Relaxed structures: P4/nmm LaSF(101) on Pca21 CoAsS(010)

2 cells of LaSF(101) on 2 of CoAsS(010), with [10-1] along [101]; the film is strained by −2.3% and −3.0% in the plane and +2.5% along its normal. The learned potential PET-MAD placed the film on the substrate, for up to three pairs of terminations. DFT then relaxed up to 6 Å on each side of the interface, with the rest of the substrate held and the rest of the film rigid, and the same atoms of each slab alone.

The interface (32 As, 32 Co, 24 F, 24 La and 56 S atoms), relaxed in r2SCAN+rVV10:
168
Lattice="5.5386 5.544 0 -5.5386 5.544 0 0 0 56" pbc="T T F"
S 0.743 3.475 6.545
S -2.026 4.838 6.544
S 3.513 4.838 6.544
S 0.743 9.019 6.545
Co -2.802 2.874 7.223
Co 2.736 2.874 7.223
Co -0.032 5.437 7.223
Co -0.031 10.981 7.223
As -0.669 2.096 7.733
As -3.436 6.215 7.733
As 2.103 6.215 7.733
As -0.669 7.64 7.733
As -3.439 3.445 9.295
As 2.1 3.445 9.295
As -0.67 4.868 9.296
As -0.67 10.412 9.296
Co -0.006 2.726 9.995
Co -2.774 5.588 9.995
Co 2.765 5.588 9.995
Co -0.006 8.27 9.995
S -2.092 2.109 10.587
S -4.862 6.206 10.586
S 0.677 6.206 10.586
S -2.092 7.653 10.587
S 0.666 3.426 12.037
S -2.103 4.89 12.037
S 3.435 4.89 12.037
S 0.666 8.97 12.037
Co -2.766 2.801 12.648
Co 2.772 2.801 12.648
Co 0.003 5.515 12.648
Co 0.003 11.059 12.648
As -0.65 2.108 13.366
As -3.42 6.208 13.366
As 2.119 6.208 13.366
As -0.65 7.652 13.366
As -3.42 3.436 14.811
As 2.119 3.436 14.811
As -0.65 4.88 14.811
As -0.65 10.424 14.811
Co 0.003 2.743 15.529
Co -2.766 5.573 15.529
Co 2.772 5.573 15.529
Co 0.003 8.287 15.529
S -2.103 2.118 16.14
S -4.873 6.198 16.14
S 0.666 6.198 16.14
S -2.103 7.662 16.14
S 0.666 3.426 17.587
S -2.103 4.89 17.587
S 3.435 4.89 17.587
S 0.666 8.97 17.587
Co -2.766 2.801 18.198
Co 2.772 2.801 18.198
Co 0.003 5.515 18.198
Co 0.003 11.059 18.198
As -0.65 2.108 18.916
As -3.42 6.208 18.916
As 2.119 6.208 18.916
As -0.65 7.652 18.916
As -3.42 3.436 20.361
As 2.119 3.436 20.361
As -0.65 4.88 20.361
As -0.65 10.424 20.361
Co 0.003 2.743 21.079
Co -2.766 5.573 21.079
Co 2.772 5.573 21.079
Co 0.003 8.287 21.079
S -2.103 2.118 21.69
S -4.873 6.198 21.69
S 0.666 6.198 21.69
S -2.103 7.662 21.69
S 0.667 3.427 23.143
S -2.099 4.89 23.149
S 3.434 4.889 23.129
S 0.667 8.972 23.136
Co -0.001 11.056 23.73
Co -2.766 2.812 23.752
Co 2.765 2.807 23.755
Co -0.001 5.505 23.781
As 2.098 6.22 24.424
As -0.673 7.644 24.441
As -0.65 2.112 24.455
As -3.419 6.211 24.466
As -0.683 10.395 25.882
As -3.423 3.453 25.954
As 2.09 3.453 25.958
As -0.647 4.872 26.036
Co 2.738 5.62 26.508
Co -0.02 8.253 26.523
Co -0.02 2.677 26.608
Co -2.783 5.619 26.621
S -4.871 6.15 27.13
S 3.459 7.62 27.156
S -2.02 7.723 27.235
S 0.755 6.232 27.287
S -2.308 5.178 28.827
S 0.47 2.862 28.863
F 3.771 5.767 29.345
F 0.862 8.696 29.262
La -4.902 5.55 30.022
La -2.156 2.717 30.072
La -0.658 7.016 30.185
La 2.177 4.31 30.387
F 1.644 6.614 30.913
F -1.063 9.318 30.961
S -3.19 7.255 31.635
S -0.436 4.501 31.678
S -1.023 1.101 32.303
S -3.778 3.901 32.299
F 2.388 4.532 32.904
F -0.37 7.312 32.869
La 1.954 6.885 33.677
La -0.793 9.636 33.663
La -2.046 5.64 33.842
La 0.705 2.854 33.855
F 0.29 5.207 34.642
F -2.479 7.979 34.642
S -1.862 3.059 35.218
S -4.631 5.831 35.218
S 3.135 5.267 35.879
S 0.365 8.039 35.879
F 0.978 3.117 36.46
F -1.791 5.889 36.46
La 0.577 5.464 37.241
La -2.192 8.236 37.241
La -0.709 1.455 37.431
La -3.478 4.227 37.431
F -1.114 3.802 38.219
F -3.883 6.574 38.219
S 2.273 7.198 38.794
S -0.496 9.97 38.794
S 1.731 3.862 39.456
S -1.038 6.634 39.456
F -0.425 1.712 40.037
F -3.195 4.484 40.037
La -0.826 4.059 40.818
La -3.596 6.831 40.818
La 3.427 5.594 41.007
La 0.657 8.366 41.007
F 3.022 7.941 41.795
F 0.252 10.713 41.795
S 0.87 5.793 42.371
S -1.9 8.565 42.371
S 0.328 2.458 43.032
S -2.442 5.229 43.032
F 3.71 5.852 43.613
F 0.941 8.624 43.613
La -2.229 2.676 44.393
La -4.999 5.448 44.393
La 2.031 4.173 44.598
La -0.738 6.945 44.598
F 1.64 6.55 45.374
F -1.13 9.322 45.374
S -0.493 4.417 45.983
S -3.262 7.189 45.983
S -1.051 1.085 46.567
S -3.82 3.857 46.567
F 2.391 4.523 47.338
F -0.379 7.295 47.338
La 1.96 6.867 47.909
La -0.81 9.639 47.909
La 0.621 2.767 48.278
La -2.148 5.539 48.278
F 0.389 5.287 48.97
F -2.38 8.059 48.97
S -1.965 2.95 49.457
S -4.734 5.721 49.457

The strained slab of P4/nmm LaSF(101) alone (24 F, 24 La and 24 S atoms), relaxed in r2SCAN+rVV10:
72
Lattice="5.5386 5.544 0 -5.5386 5.544 0 0 0 34.56" pbc="T T F"
S 0.467 2.628 6.964
S -2.302 5.401 6.964
F 3.679 5.835 7.434
F 0.905 8.612 7.435
La -2.115 2.818 8.139
La -4.885 5.588 8.14
La 2.095 4.256 8.503
La -0.675 7.029 8.504
F 1.653 6.585 9.046
F -1.116 9.357 9.054
S -0.441 4.492 9.839
S -3.211 7.263 9.84
S -1.016 1.144 10.429
S -3.784 3.915 10.429
F 2.395 4.556 11.039
F -0.374 7.328 11.039
La 1.983 6.915 11.816
La -0.786 9.687 11.815
La 0.722 2.885 12.024
La -2.048 5.657 12.025
F 0.307 5.242 12.799
F -2.462 8.014 12.799
S -1.845 3.094 13.374
S -4.614 5.866 13.374
S 3.152 5.302 14.036
S 0.382 8.074 14.036
F 0.995 3.152 14.617
F -1.774 5.924 14.617
La 0.594 5.499 15.398
La -2.175 8.271 15.398
La -0.691 1.49 15.588
La -3.461 4.262 15.588
F -1.096 3.837 16.376
F -3.866 6.609 16.376
S 2.29 7.233 16.951
S -0.479 10.005 16.951
S 1.748 3.897 17.613
S -1.021 6.669 17.613
F -0.408 1.748 18.194
F -3.177 4.519 18.194
La -0.809 4.095 18.974
La -3.579 6.867 18.974
La 3.444 5.629 19.164
La 0.675 8.401 19.164
F 3.039 7.977 19.952
F 0.269 10.748 19.952
S 0.887 5.828 20.528
S -1.883 8.6 20.528
S 0.345 2.493 21.189
S -2.424 5.265 21.189
F 3.727 5.887 21.77
F 0.958 8.659 21.77
La -2.212 2.711 22.55
La -4.981 5.483 22.55
La 2.049 4.208 22.755
La -0.721 6.98 22.755
F 1.657 6.585 23.531
F -1.112 9.357 23.531
S -0.475 4.452 24.14
S -3.245 7.224 24.14
S -1.033 1.12 24.724
S -3.803 3.892 24.724
F 2.408 4.558 25.495
F -0.361 7.33 25.495
La 1.977 6.902 26.066
La -0.793 9.674 26.066
La 0.638 2.802 26.435
La -2.131 5.574 26.435
F 0.406 5.322 27.127
F -2.363 8.094 27.127
S -1.948 2.985 27.614
S -4.717 5.757 27.614
